Relaxed structures from a DFT study of TaCl5 adsorbed on bare anatase TiO2(101)

They can include metastable forms and reference structures, such as a clean host or a free molecule. Learned potentials proposed many of the starting structures, and made any amorphous part.

A slab (Cl5O96TaTi48), relaxed in r2SCAN+rVV10 with the first 36 atoms held:
150
Lattice="11.3252 0 0 0 10.2475 0 0 0 34" pbc="T T F"
O 3.773 1.525 5
O 7.548 1.525 5
O 11.323 1.525 5
O 1.885 6.649 5
O 5.661 6.649 5
O 9.436 6.649 5
O 1.886 3.627 5.66
O 5.661 3.627 5.66
O 9.436 3.627 5.66
O 3.773 8.751 5.66
O 7.548 8.751 5.66
O 11.323 8.751 5.66
Ti 3.774 3.12 5.878
Ti 7.549 3.12 5.878
Ti 11.324 3.12 5.878
Ti 1.886 8.243 5.878
Ti 5.661 8.243 5.878
Ti 9.436 8.243 5.878
Ti 3.773 0.345 6.408
Ti 7.548 0.345 6.408
Ti 11.323 0.345 6.408
O 3.773 5.083 6.402
O 7.548 5.083 6.402
O 11.323 5.083 6.402
Ti 1.885 5.469 6.408
Ti 5.66 5.469 6.408
Ti 9.435 5.469 6.408
O 1.886 10.207 6.402
O 5.661 10.207 6.402
O 9.436 10.207 6.402
O 3.773 2.171 7.378
O 7.549 2.171 7.378
O 11.324 2.171 7.378
O 1.886 7.295 7.378
O 5.661 7.295 7.378
O 9.436 7.295 7.378
O 1.886 5.044 8.449
O 5.661 5.043 8.448
O 9.435 5.043 8.448
O 3.773 10.158 8.461
O 7.548 10.161 8.454
O 11.324 10.158 8.461
Ti 3.776 1.655 9.32
Ti 7.548 1.667 9.322
Ti 11.32 1.655 9.32
Ti 1.886 6.805 9.309
Ti 5.661 6.796 9.319
Ti 9.436 6.796 9.319
O 1.886 2.064 9.369
O 5.66 2.065 9.37
O 9.437 2.065 9.37
O 0 7.196 9.373
O 3.772 7.196 9.373
O 7.548 7.197 9.371
O -0.001 3.564 9.931
O 3.772 3.564 9.931
O 7.548 3.564 9.935
Ti 1.886 3.936 9.976
Ti 5.658 3.948 9.986
Ti 9.438 3.948 9.986
O 1.886 8.686 9.958
O 5.66 8.688 9.957
O 9.437 8.688 9.957
Ti 3.775 9.071 10.022
Ti 7.548 9.077 10.001
Ti 11.322 9.071 10.021
O 7.548 0.612 10.844
O 1.886 5.737 10.842
O 5.656 5.736 10.839
O 9.441 5.736 10.839
O 0 0.608 10.851
O 3.772 0.608 10.851
O 1.886 3.531 11.946
O 5.654 3.535 11.947
O 9.442 3.535 11.947
O 0.003 8.649 11.993
O 3.768 8.648 11.993
O 7.548 8.659 11.971
Ti 3.782 0.173 12.823
Ti 7.548 0.195 12.82
Ti 11.314 0.173 12.823
Ti 5.662 5.327 12.8
Ti 9.435 5.327 12.799
Ti 1.886 5.358 12.755
O 1.886 0.577 12.865
O 5.659 0.576 12.86
O 9.437 0.577 12.86
O 0.002 5.716 12.869
O 3.77 5.715 12.87
O 7.548 5.718 12.85
O 0 2.074 13.435
O 3.772 2.073 13.435
O 7.548 2.078 13.418
Ti 1.886 2.449 13.446
O 9.435 7.199 13.45
Ti 5.658 2.477 13.475
Ti 9.438 2.478 13.474
O 1.886 7.188 13.49
O 5.662 7.199 13.45
Ti 7.548 7.604 13.502
Ti 3.78 7.591 13.565
Ti 11.317 7.591 13.564
O 1.886 4.232 14.315
O 5.669 4.234 14.326
O 9.428 4.234 14.326
O -0.001 9.37 14.374
O 3.773 9.37 14.375
O 7.548 9.37 14.361
O 5.669 1.993 15.419
O 9.428 1.994 15.419
O 7.549 7.134 15.441
O 1.886 2.016 15.454
O 3.821 7.138 15.499
O 11.276 7.139 15.498
Ti 1.887 3.958 16.206
O 3.775 4.231 16.318
O 7.549 4.233 16.34
O 11.322 4.231 16.317
Ti 5.664 3.842 16.363
Ti 9.434 3.842 16.363
Ti 3.794 8.94 16.417
Ti 11.304 8.941 16.416
Ti 7.549 8.96 16.413
O 5.657 9.349 16.422
O 9.44 9.349 16.421
O 1.886 9.4 16.399
Ti 1.886 1.026 16.91
Ti 5.661 1.075 16.938
Ti 9.436 1.075 16.937
Ti 7.548 6.179 16.94
O 1.886 5.726 16.956
O 0.007 0.589 17.138
O 3.765 0.59 17.138
O 5.678 5.674 17.143
O 9.42 5.674 17.143
Ti 3.793 6.167 17.071
Ti 11.305 6.167 17.07
O 7.549 0.561 17.152
O 5.669 2.683 17.782
O 9.428 2.683 17.782
O 0.015 7.814 17.849
O 7.549 7.785 17.811
O 1.887 2.776 17.883
O 3.758 7.815 17.85
Cl 0.2 4.954 19.387
Cl 3.572 4.955 19.387
Ta 1.886 3.194 19.825
Cl 0.207 1.665 20.189
Cl 3.564 1.665 20.189
Cl 1.886 3.933 22.007
